Relaxed structures from a DFT study of P on N's site at the intrinsic stacking fault on (111) in GaN (F-43m)

They can include metastable forms and reference structures, such as a clean host or a free molecule. Learned potentials proposed many of the starting structures, and made any amorphous part.

A guest at one site (Ga96N95P), relaxed in r2SCAN:
192
Lattice="9.543 -5.5097 0 0 11.0193 0 0 0 20.7713" pbc="T T T"
Ga 6.363 0 0.005
Ga 3.182 5.509 0.005
N 7.949 -2.755 1.94
N 4.761 -2.749 1.942
N 0.001 0 1.936
N 3.184 0.003 1.94
N 1.595 2.755 1.94
N 4.783 2.761 1.942
N 7.955 2.751 1.94
N 0.001 5.497 1.942
N 6.361 5.512 1.94
N 1.589 8.261 1.94
N 6.363 0 1.953
N 3.182 5.509 1.953
Ga 6.352 -3.667 2.575
Ga 1.593 -0.92 2.575
Ga 4.769 -0.916 2.596
Ga 7.952 -0.923 2.596
Ga 0.001 1.839 2.575
Ga 3.193 1.843 2.575
Ga 6.367 1.838 2.596
Ga 1.592 4.587 2.596
Ga 4.776 4.594 2.596
Ga 7.951 4.59 2.575
Ga 0.001 7.333 2.575
Ga 3.177 7.347 2.596
N 6.34 -3.66 4.514
N 1.593 -0.92 4.519
N 4.766 -0.914 4.545
N 7.952 -0.927 4.545
N 0.001 1.838 4.519
N 3.204 1.849 4.514
N 6.37 1.839 4.545
N 1.592 4.583 4.545
N 4.779 4.596 4.545
N 7.952 4.59 4.519
N 0.001 7.319 4.514
N 3.174 7.349 4.545
Ga 7.929 -4.578 5.127
Ga 1.616 0.932 5.127
Ga 0.001 9.154 5.127
Ga 3.175 -1.833 5.193
Ga 6.355 -1.835 5.189
Ga 4.777 0.924 5.189
Ga 7.956 0.91 5.189
Ga 0.001 3.665 5.193
Ga 3.19 3.674 5.189
Ga 6.369 3.677 5.193
Ga 1.588 6.42 5.189
Ga 4.767 6.434 5.189
N 7.914 -4.569 7.057
N 3.17 -1.83 7.147
N 6.353 -1.836 7.137
N 1.63 0.94 7.057
N 4.778 0.926 7.137
N 7.957 0.909 7.137
N 0.001 3.66 7.147
N 3.192 3.673 7.137
N 6.374 3.679 7.147
N 1.587 6.419 7.137
N 4.767 6.436 7.137
N 0.001 9.137 7.057
Ga 0.001 0 7.522
Ga 7.943 -2.76 7.786
Ga 4.762 -2.75 7.794
Ga 3.183 0.011 7.786
Ga 6.363 0 7.783
Ga 1.602 2.75 7.786
Ga 7.962 2.748 7.786
Ga 4.782 2.76 7.794
Ga 0.001 5.498 7.794
Ga 3.182 5.509 7.783
Ga 6.361 5.521 7.786
Ga 1.582 8.257 7.786
N 4.755 -2.745 9.745
N 7.906 -2.696 9.741
P 0.001 0 9.726
N 3.257 0.011 9.741
N 6.363 0 9.729
N 7.925 2.684 9.741
N 1.638 2.814 9.741
N 4.789 2.765 9.745
N 0 5.489 9.745
N 3.181 5.509 9.729
N 6.287 5.52 9.741
N 1.619 8.193 9.741
Ga 3.165 -1.827 10.393
Ga 6.324 -1.804 10.394
Ga 4.819 0.935 10.394
Ga 7.944 0.868 10.394
Ga 0.001 3.654 10.393
Ga 3.22 3.705 10.394
Ga 6.379 3.682 10.393
Ga 1.6 6.378 10.394
Ga 4.725 6.444 10.394
Ga 7.753 -4.477 10.478
Ga 1.791 1.033 10.477
Ga 0 8.952 10.478
N 3.175 -1.833 12.346
N 6.353 -1.83 12.346
N 4.782 0.922 12.346
N 7.952 0.906 12.346
N 0 3.665 12.346
N 3.191 3.68 12.346
N 6.369 3.677 12.346
N 1.592 6.416 12.346
N 4.761 6.432 12.346
N 7.912 -4.568 12.404
N 1.632 0.941 12.404
N 0 9.135 12.404
Ga 4.767 -2.753 12.991
Ga 7.945 -2.734 13.016
Ga 0 0 12.957
Ga 3.204 -0.004 13.016
Ga 6.362 0 13
Ga 7.939 2.737 13.016
Ga 1.599 2.776 13.016
Ga 4.776 2.757 12.991
Ga 0 5.504 12.991
Ga 3.181 5.509 13
Ga 6.34 5.506 13.016
Ga 1.605 8.246 13.016
N 4.773 -2.756 14.941
N 0 0 14.921
N 6.362 0 14.946
N 4.771 2.754 14.941
N 0 5.51 14.941
N 3.181 5.509 14.946
N 7.952 -2.746 14.956
N 3.19 -0.004 14.956
N 7.946 2.749 14.956
N 1.592 2.764 14.956
N 6.354 5.506 14.956
N 1.598 8.258 14.956
Ga 6.362 -3.673 15.591
Ga 1.588 -0.917 15.582
Ga 4.777 -0.923 15.596
Ga 7.954 -0.913 15.596
Ga 0 1.833 15.582
Ga 3.182 1.837 15.591
Ga 6.357 1.834 15.596
Ga 1.59 4.597 15.596
Ga 4.767 4.587 15.596
Ga 7.955 4.592 15.582
Ga 0 7.345 15.591
Ga 3.187 7.344 15.596
N 6.361 -3.673 17.537
N 1.589 -0.918 17.529
N 4.774 -0.92 17.54
N 7.953 -0.917 17.54
N 0 1.834 17.529
N 3.183 1.837 17.537
N 6.361 1.835 17.54
N 1.591 4.593 17.54
N 4.77 4.59 17.54
N 7.955 4.592 17.529
N 0 7.344 17.537
N 3.183 7.345 17.54
Ga 7.953 -4.592 18.175
Ga 3.179 -1.836 18.177
Ga 6.363 -1.837 18.183
Ga 1.591 0.918 18.175
Ga 4.772 0.917 18.183
Ga 7.953 0.918 18.183
Ga 0 3.67 18.177
Ga 3.181 3.673 18.183
Ga 6.365 3.674 18.177
Ga 1.591 6.428 18.183
Ga 4.772 6.427 18.183
Ga 0 9.183 18.175
N 7.952 -4.591 20.121
N 3.178 -1.835 20.121
N 6.36 -1.836 20.128
N 1.592 0.918 20.121
N 4.774 0.919 20.128
N 7.953 0.916 20.128
N 0 3.669 20.121
N 3.184 3.674 20.128
N 6.366 3.675 20.121
N 1.591 6.425 20.128
N 4.77 6.429 20.128
N 0 9.182 20.121
Ga 4.767 -2.752 20.768
Ga 7.952 -2.755 20.766
Ga 0.001 0 20.762
Ga 3.182 0.001 20.766
Ga 1.592 2.754 20.766
Ga 4.777 2.757 20.768
Ga 7.954 2.753 20.766
Ga 0.001 5.503 20.768
Ga 6.362 5.51 20.766
Ga 1.59 8.263 20.766

A guest at one site (Ga96N95P), relaxed in r2SCAN:
192
Lattice="9.543 -5.5097 0 0 11.0193 0 0 0 20.7713" pbc="T T T"
Ga 4.773 -2.756 0.002
Ga 7.956 -2.757 0.009
Ga 0.001 0 0.006
Ga 3.181 0 0.006
Ga 6.364 0 0.002
Ga 1.591 2.755 0.006
Ga 4.769 2.753 0.009
Ga 7.952 2.754 0.002
Ga 0 5.511 0.002
Ga 3.182 5.511 0.002
Ga 6.361 5.509 0.002
Ga 1.591 8.268 0.009
N 4.771 -2.755 1.948
N 6.362 0.001 1.948
N 7.954 2.755 1.948
N 0 5.509 1.948
N 3.182 5.509 1.948
N 6.363 5.511 1.948
N 7.953 -2.755 1.954
N 0 0 1.951
N 3.182 0 1.951
N 1.591 2.755 1.951
N 4.772 2.755 1.954
N 1.591 8.265 1.954
Ga 6.36 -3.672 2.594
Ga 1.591 -0.918 2.595
Ga 4.773 -0.919 2.594
Ga 7.951 -0.917 2.594
Ga 0.001 1.836 2.595
Ga 3.181 1.836 2.595
Ga 6.365 1.838 2.594
Ga 1.591 4.592 2.594
Ga 4.774 4.593 2.594
Ga 7.952 4.591 2.594
Ga 0 7.344 2.594
Ga 3.182 7.344 2.594
N 6.357 -3.67 4.539
N 4.772 -0.918 4.54
N 7.947 -0.916 4.539
N -0.001 1.837 4.54
N 3.183 1.837 4.54
N 6.368 1.84 4.539
N 1.591 4.591 4.54
N 4.778 4.594 4.539
N 7.953 4.592 4.54
N 0.001 7.34 4.539
N 3.181 7.34 4.539
N 1.591 10.099 4.54
Ga 7.946 -4.587 5.177
Ga 6.361 -1.836 5.19
Ga 9.537 -1.833 5.177
Ga 1.591 0.918 5.18
Ga 4.779 0.922 5.177
Ga 7.953 0.918 5.189
Ga 3.188 3.677 5.177
Ga 6.364 3.674 5.19
Ga 1.591 6.426 5.19
Ga 4.772 6.428 5.189
Ga 0.001 9.175 5.177
Ga 3.182 9.175 5.177
N 6.364 -1.837 7.139
N 9.531 -1.827 7.119
N 1.591 0.918 7.13
N 4.787 0.925 7.119
N 7.953 0.918 7.137
N 3.194 3.683 7.119
N 6.362 3.673 7.139
N 9.542 3.657 7.119
N 1.591 6.429 7.139
N 4.772 6.428 7.137
N 7.938 6.434 7.119
N 3.183 9.167 7.119
Ga 3.207 -0.014 7.732
Ga 1.591 2.784 7.732
Ga 9.519 5.495 7.732
Ga 4.775 -2.757 7.786
Ga 7.955 -2.756 7.787
Ga 6.366 -0.001 7.786
Ga 4.77 2.754 7.787
Ga 7.95 2.752 7.786
Ga 0 5.513 7.786
Ga 3.182 5.513 7.786
Ga 6.359 5.508 7.786
Ga 1.591 8.267 7.787
N 4.78 -2.757 9.733
N 7.964 -2.761 9.741
N 3.22 -0.022 9.66
N 6.368 -0.005 9.733
N 4.761 2.749 9.741
N 1.591 2.8 9.66
N 7.946 2.752 9.733
N 0.002 5.517 9.733
N 3.18 5.517 9.733
N 6.357 5.504 9.733
N 9.505 5.487 9.66
N 1.591 8.277 9.741
Ga 1.591 0.918 10.125
Ga 3.192 -1.832 10.382
Ga 6.37 -1.841 10.383
Ga 4.773 0.907 10.382
Ga 7.953 0.918 10.379
Ga 0.01 3.68 10.382
Ga 3.172 3.68 10.382
Ga 6.355 3.668 10.383
Ga 9.533 3.678 10.382
Ga 1.591 6.437 10.383
Ga 4.772 6.428 10.379
Ga 7.952 6.417 10.382
N 6.381 -1.847 12.333
N 9.517 -1.765 12.336
P 1.591 0.918 12.336
N 4.847 0.905 12.336
N 7.953 0.918 12.327
N 9.494 3.614 12.336
N 3.208 3.745 12.336
N 6.344 3.662 12.333
N 1.591 6.449 12.333
N 4.772 6.428 12.327
N 7.878 6.415 12.336
N 3.23 9.124 12.336
Ga 7.969 -2.764 12.978
Ga 6.41 -0.021 12.986
Ga 9.538 0.051 12.986
Ga 4.756 2.745 12.978
Ga 7.911 2.724 12.986
Ga 6.315 5.488 12.986
Ga 3.187 5.561 12.986
Ga 4.814 8.234 12.986
Ga 1.591 8.283 12.978
Ga 3.382 -0.116 13.079
Ga 1.591 2.986 13.079
Ga 9.343 5.394 13.079
N 4.789 -2.761 14.94
N 7.962 -2.76 14.93
N 6.376 -0.012 14.94
N 4.763 2.749 14.93
N 7.936 2.749 14.94
N 0.004 5.527 14.94
N 3.178 5.527 14.94
N 6.349 5.498 14.94
N 1.591 8.275 14.93
N 3.226 -0.026 15.009
N 1.591 2.806 15.009
N 9.499 5.484 15.009
Ga 1.591 -0.918 15.594
Ga 4.81 -0.94 15.631
Ga 7.968 -0.923 15.585
Ga 0.001 1.836 15.594
Ga 3.181 1.836 15.594
Ga 6.351 1.825 15.585
Ga 9.54 1.852 15.585
Ga 1.591 4.635 15.631
Ga 4.757 4.587 15.585
Ga 7.915 4.569 15.631
Ga 6.374 7.335 15.585
Ga 3.185 7.361 15.585
N 1.591 -0.919 17.544
N 7.959 -0.921 17.534
N 0 1.837 17.544
N 3.182 1.837 17.544
N 6.357 1.832 17.534
N 4.765 4.589 17.534
N 6.368 7.342 17.534
N -0.001 7.353 17.534
N 3.182 7.353 17.534
N 4.788 -0.928 17.566
N 1.591 4.609 17.566
N 7.937 4.582 17.566
Ga 3.183 -1.834 18.189
Ga 6.377 -1.845 18.193
Ga 1.591 0.918 18.186
Ga 4.771 0.916 18.189
Ga 7.953 0.918 18.176
Ga 0.003 3.673 18.189
Ga 3.179 3.673 18.189
Ga 6.348 3.665 18.193
Ga 9.542 3.675 18.189
Ga 1.591 6.444 18.193
Ga 4.772 6.428 18.176
Ga 7.954 6.425 18.189
N 7.953 -4.592 20.134
N 3.182 -1.836 20.134
N 6.368 -1.84 20.136
N 1.591 0.918 20.133
N 4.772 0.918 20.134
N 7.953 0.918 20.124
N 0.001 3.673 20.134
N 3.181 3.673 20.134
N 6.357 3.67 20.136
N 1.591 6.434 20.136
N 4.772 6.428 20.124
N 0 9.183 20.134

A guest at one site (Ga96N95P), relaxed in r2SCAN:
192
Lattice="9.543 -5.5097 0 0 11.0193 0 0 0 20.7713" pbc="T T T"
Ga 4.768 -2.753 -0.002
Ga 6.359 0.003 -0.002
Ga 7.957 2.756 -0.002
Ga -0.001 5.506 -0.002
Ga 3.182 5.506 -0.002
Ga 6.365 5.513 -0.002
N 7.931 -2.742 1.918
N 3.183 -0.001 1.926
N 6.357 0.005 1.947
N 9.542 -0.006 1.947
N 1.591 2.757 1.926
N 4.794 2.768 1.918
N 7.959 2.757 1.947
N 3.183 5.503 1.947
N 6.367 5.514 1.947
N 9.542 5.509 1.926
N 1.591 8.239 1.918
N 4.765 8.267 1.947
Ga 9.518 -3.658 2.535
Ga 3.207 1.851 2.535
Ga 1.591 10.072 2.535
Ga 6.358 -3.668 2.592
Ga 4.768 -0.916 2.594
Ga 7.946 -0.916 2.592
Ga 6.367 1.842 2.592
Ga 1.591 4.587 2.594
Ga 4.779 4.593 2.592
Ga 7.957 4.594 2.594
Ga 0.002 7.34 2.592
Ga 3.18 7.34 2.592
N 6.359 -3.668 4.541
N 9.502 -3.649 4.468
N 4.769 -0.916 4.547
N 7.947 -0.917 4.541
N 6.366 1.841 4.541
N 3.222 1.86 4.468
N 1.591 4.588 4.547
N 4.778 4.593 4.541
N 7.956 4.593 4.547
N 0.002 7.341 4.541
N 3.179 7.341 4.541
N 1.591 10.054 4.468
Ga 1.591 0.919 4.923
Ga 7.95 -4.59 5.19
Ga 6.361 -1.836 5.196
Ga 9.54 -1.834 5.19
Ga 4.775 0.92 5.189
Ga 7.953 0.919 5.185
Ga 3.184 3.676 5.19
Ga 6.363 3.674 5.196
Ga 1.591 6.427 5.196
Ga 4.772 6.428 5.185
Ga 0 9.179 5.19
Ga 3.182 9.179 5.19
N 6.374 -1.843 7.149
N 9.508 -1.769 7.146
P 1.591 0.919 7.124
N 4.848 0.916 7.146
N 7.953 0.919 7.133
N 9.503 3.609 7.146
N 3.217 3.741 7.146
N 6.351 3.667 7.149
N 1.591 6.442 7.149
N 4.772 6.428 7.133
N 7.876 6.425 7.146
N 3.222 9.118 7.146
Ga 7.962 -2.76 7.805
Ga 6.408 -0.013 7.8
Ga 9.532 0.047 7.8
Ga 4.763 2.75 7.805
Ga 7.918 2.722 7.8
Ga 6.317 5.496 7.8
Ga 3.192 5.557 7.8
Ga 4.807 8.232 7.8
Ga 1.591 8.276 7.805
Ga 3.382 -0.115 7.874
Ga 1.591 2.987 7.874
Ga 9.343 5.394 7.874
N 7.957 -2.757 9.755
N 3.222 -0.023 9.804
N 6.372 -0.003 9.752
N 9.542 0.011 9.752
N 7.945 2.749 9.752
N 1.591 2.803 9.804
N 4.768 2.753 9.755
N 3.183 5.52 9.752
N 6.353 5.506 9.752
N 9.502 5.486 9.804
N 1.591 8.269 9.755
N 4.78 8.258 9.752
Ga 6.365 -1.838 10.4
Ga 9.529 -1.82 10.422
Ga 1.591 0.919 10.357
Ga 4.793 0.923 10.422
Ga 7.953 0.919 10.407
Ga 3.196 3.69 10.422
Ga 6.36 3.672 10.4
Ga 9.537 3.653 10.422
Ga 1.591 6.431 10.4
Ga 4.772 6.428 10.407
Ga 7.932 6.433 10.422
Ga 3.188 9.162 10.422
N 6.36 -1.835 12.348
N 1.591 0.919 12.32
N 6.364 3.674 12.348
N 1.591 6.426 12.348
N 7.945 -4.586 12.361
N 9.535 -1.832 12.361
N 4.78 0.923 12.361
N 7.953 0.918 12.351
N 3.189 3.678 12.361
N 4.772 6.428 12.351
N 0 9.174 12.361
N 3.181 9.174 12.361
Ga 4.774 -2.756 12.997
Ga 7.948 -2.752 13.001
Ga 0.003 0.002 12.979
Ga 3.178 0.002 12.978
Ga 6.365 -0.001 12.997
Ga 1.591 2.752 12.978
Ga 4.777 2.758 13.001
Ga 7.95 2.753 12.997
Ga 0 5.513 12.997
Ga 3.182 5.513 12.997
Ga 6.36 5.509 12.997
Ga 1.591 8.259 13.001
N 4.772 -2.755 14.942
N 7.95 -2.753 14.945
N 0.002 0.001 14.929
N 3.179 0.001 14.929
N 6.363 0 14.942
N 1.591 2.753 14.929
N 4.774 2.756 14.945
N 7.952 2.754 14.942
N 0 5.511 14.942
N 3.182 5.511 14.942
N 6.361 5.51 14.942
N 1.591 8.262 14.945
Ga 6.361 -3.673 15.587
Ga 1.591 -0.917 15.577
Ga 4.769 -0.916 15.578
Ga 7.953 -0.917 15.587
Ga 0.001 1.836 15.577
Ga 3.18 1.836 15.577
Ga 6.363 1.837 15.587
Ga 1.591 4.588 15.578
Ga 4.772 4.593 15.587
Ga 7.956 4.593 15.578
Ga 0 7.346 15.587
Ga 3.182 7.346 15.587
N 6.36 -3.672 17.532
N 1.591 -0.918 17.524
N 4.768 -0.916 17.524
N 7.951 -0.917 17.532
N 0 1.837 17.524
N 3.181 1.837 17.524
N 6.364 1.838 17.532
N 1.591 4.588 17.524
N 4.774 4.593 17.532
N 7.956 4.594 17.524
N 0 7.344 17.532
N 3.181 7.344 17.532
Ga 7.953 -4.59 18.169
Ga 3.181 -1.837 18.169
Ga 6.357 -1.833 18.171
Ga 1.591 0.919 18.167
Ga 4.772 0.919 18.169
Ga 7.953 0.919 18.18
Ga -0.001 3.673 18.169
Ga 3.182 3.673 18.169
Ga 6.368 3.676 18.171
Ga 1.591 6.422 18.171
Ga 4.772 6.428 18.18
Ga 0.001 9.182 18.169
N 7.951 -4.588 20.115
N 6.352 -1.831 20.116
N 9.54 -1.836 20.115
N 1.591 0.919 20.113
N 4.773 0.921 20.115
N 7.953 0.919 20.128
N 3.184 3.673 20.115
N 6.372 3.679 20.116
N 1.591 6.417 20.116
N 4.772 6.428 20.128
N 0.002 9.18 20.115
N 3.18 9.18 20.115
Ga 7.942 -2.748 20.75
Ga 4.782 2.761 20.75
Ga 1.591 8.253 20.75
Ga 3.183 -0.001 20.752
Ga 1.591 2.757 20.752
Ga 9.541 5.509 20.752

A guest at one site (Ga96N95P), relaxed in r2SCAN:
192
Lattice="9.543 -5.5097 0 0 11.0193 0 0 0 20.7713" pbc="T T T"
Ga 4.786 -2.763 0.019
Ga 7.956 -2.755 0.014
Ga 0.001 0 0.011
Ga 3.18 -0.002 0.014
Ga 6.363 0 0.003
Ga 4.759 2.747 0.019
Ga 1.588 2.754 0.014
Ga 7.952 2.757 0.014
Ga 0.001 5.525 0.019
Ga 3.182 5.51 0.003
Ga 6.364 5.507 0.014
Ga 1.592 8.267 0.014
N 4.778 -2.758 1.963
N 7.954 -2.755 1.96
N 0.001 0 1.959
N 3.181 0 1.96
N 6.363 0 1.951
N 1.591 2.754 1.96
N 4.767 2.751 1.963
N 7.953 2.755 1.96
N 0.001 5.516 1.963
N 3.182 5.509 1.951
N 6.363 5.509 1.96
N 1.591 8.265 1.96
Ga 6.366 -3.675 2.607
Ga 1.591 -0.918 2.604
Ga 4.774 -0.919 2.599
Ga 7.953 -0.917 2.599
Ga 0.001 1.836 2.604
Ga 3.179 1.835 2.607
Ga 6.362 1.835 2.599
Ga 1.592 4.593 2.599
Ga 4.771 4.591 2.599
Ga 7.954 4.592 2.604
Ga 0.001 7.35 2.607
Ga 3.183 7.345 2.599
N 4.773 -0.917 4.545
N 7.952 -0.918 4.545
N 6.363 1.835 4.545
N 1.593 4.591 4.545
N 4.772 4.592 4.545
N 3.181 7.345 4.545
N 6.363 -3.674 4.552
N 1.591 -0.918 4.55
N 0.001 1.836 4.55
N 3.181 1.836 4.552
N 7.954 4.591 4.55
N 0.001 7.347 4.552
Ga 7.954 -4.592 5.195
Ga 3.184 -1.838 5.188
Ga 6.362 -1.836 5.191
Ga 1.591 0.918 5.195
Ga 4.774 0.919 5.192
Ga 7.953 0.916 5.192
Ga 0.001 3.675 5.188
Ga 3.183 3.674 5.192
Ga 6.361 3.672 5.188
Ga 1.592 6.426 5.192
Ga 4.771 6.428 5.191
Ga 0.001 9.183 5.195
N 7.952 -4.591 7.142
N 3.185 -1.839 7.132
N 6.36 -1.834 7.137
N 1.593 0.919 7.142
N 4.776 0.919 7.137
N 7.953 0.914 7.137
N 0.001 3.677 7.132
N 3.185 3.675 7.137
N 6.359 3.671 7.132
N 1.592 6.424 7.137
N 4.769 6.429 7.137
N 0.001 9.181 7.142
Ga 4.773 -2.756 7.788
Ga 7.953 -2.747 7.776
Ga 0.001 0 7.784
Ga 3.189 -0.004 7.776
Ga 6.363 0 7.789
Ga 1.591 2.763 7.776
Ga 4.771 2.754 7.788
Ga 7.947 2.751 7.776
Ga 0.001 5.511 7.788
Ga 3.182 5.51 7.789
Ga 6.356 5.506 7.776
Ga 1.598 8.26 7.776
N 4.774 -2.756 9.734
N 7.952 -2.739 9.717
N 0.001 0 9.734
N 3.196 -0.007 9.717
N 6.363 0 9.735
N 7.94 2.746 9.717
N 1.592 2.77 9.717
N 4.771 2.754 9.734
N 0.001 5.511 9.734
N 3.182 5.51 9.735
N 6.349 5.502 9.717
N 1.605 8.256 9.717
Ga 7.927 -4.576 10.33
Ga 1.617 0.933 10.33
Ga 0.001 9.152 10.33
Ga 3.183 -1.837 10.379
Ga 6.361 -1.834 10.382
Ga 4.775 0.918 10.382
Ga 7.952 0.916 10.382
Ga 0.001 3.674 10.379
Ga 3.183 3.675 10.382
Ga 6.361 3.672 10.379
Ga 1.593 6.425 10.382
Ga 4.77 6.428 10.382
N 7.912 -4.568 12.263
N 3.181 -1.836 12.33
N 6.36 -1.835 12.328
N 1.633 0.942 12.263
N 4.775 0.919 12.328
N 7.952 0.915 12.328
N 0.001 3.672 12.33
N 3.184 3.675 12.328
N 6.364 3.674 12.33
N 1.592 6.424 12.328
N 4.769 6.429 12.328
N 0.001 9.135 12.263
Ga 0.001 0 12.715
Ga 4.773 -2.756 12.976
Ga 7.952 -2.752 12.976
Ga 3.185 -0.001 12.976
Ga 6.363 0 12.973
Ga 1.592 2.758 12.976
Ga 4.771 2.754 12.976
Ga 7.951 2.752 12.976
Ga 0.001 5.511 12.976
Ga 3.182 5.509 12.973
Ga 6.359 5.509 12.976
Ga 1.594 8.262 12.976
N 4.786 -2.763 14.929
N 7.921 -2.686 14.932
P 0.001 0 14.923
N 3.258 -0.007 14.932
N 6.363 0 14.922
N 4.758 2.747 14.929
N 7.909 2.692 14.932
N 1.624 2.824 14.932
N 0.001 5.525 14.929
N 3.182 5.51 14.922
N 6.286 5.503 14.932
N 1.635 8.201 14.932
Ga 6.373 -3.679 15.581
Ga 4.818 -0.937 15.584
Ga 7.946 -0.869 15.584
Ga 3.171 1.83 15.581
Ga 6.324 1.805 15.584
Ga 1.599 4.64 15.584
Ga 4.726 4.573 15.584
Ga 3.22 7.315 15.584
Ga 0.001 7.358 15.581
Ga 1.792 -1.034 15.667
Ga 0.001 2.068 15.667
Ga 7.753 4.475 15.667
N 6.37 -3.678 17.531
N 4.785 -0.929 17.538
N 7.956 -0.902 17.538
N 3.174 1.832 17.531
N 6.347 1.83 17.538
N 1.588 4.608 17.538
N 4.759 4.58 17.538
N 3.198 7.34 17.538
N 0.001 7.355 17.531
N 1.635 -0.944 17.601
N 0.001 1.887 17.601
N 7.909 4.566 17.601
Ga 7.954 -4.592 18.188
Ga 3.218 -1.858 18.226
Ga 6.377 -1.84 18.183
Ga 1.59 0.918 18.188
Ga 4.762 0.908 18.183
Ga 7.949 0.932 18.183
Ga 0.001 3.715 18.226
Ga 3.167 3.669 18.183
Ga 6.326 3.652 18.226
Ga 1.595 6.442 18.183
Ga 4.782 6.417 18.183
Ga 0.001 9.184 18.188
N 7.953 -4.592 20.139
N 6.369 -1.839 20.132
N 1.591 0.918 20.139
N 4.767 0.914 20.132
N 7.952 0.925 20.132
N 3.175 3.671 20.132
N 1.592 6.434 20.132
N 4.777 6.423 20.132
N 0.001 9.183 20.139
N 3.197 -1.845 20.162
N 0.001 3.69 20.162
N 6.348 3.664 20.162
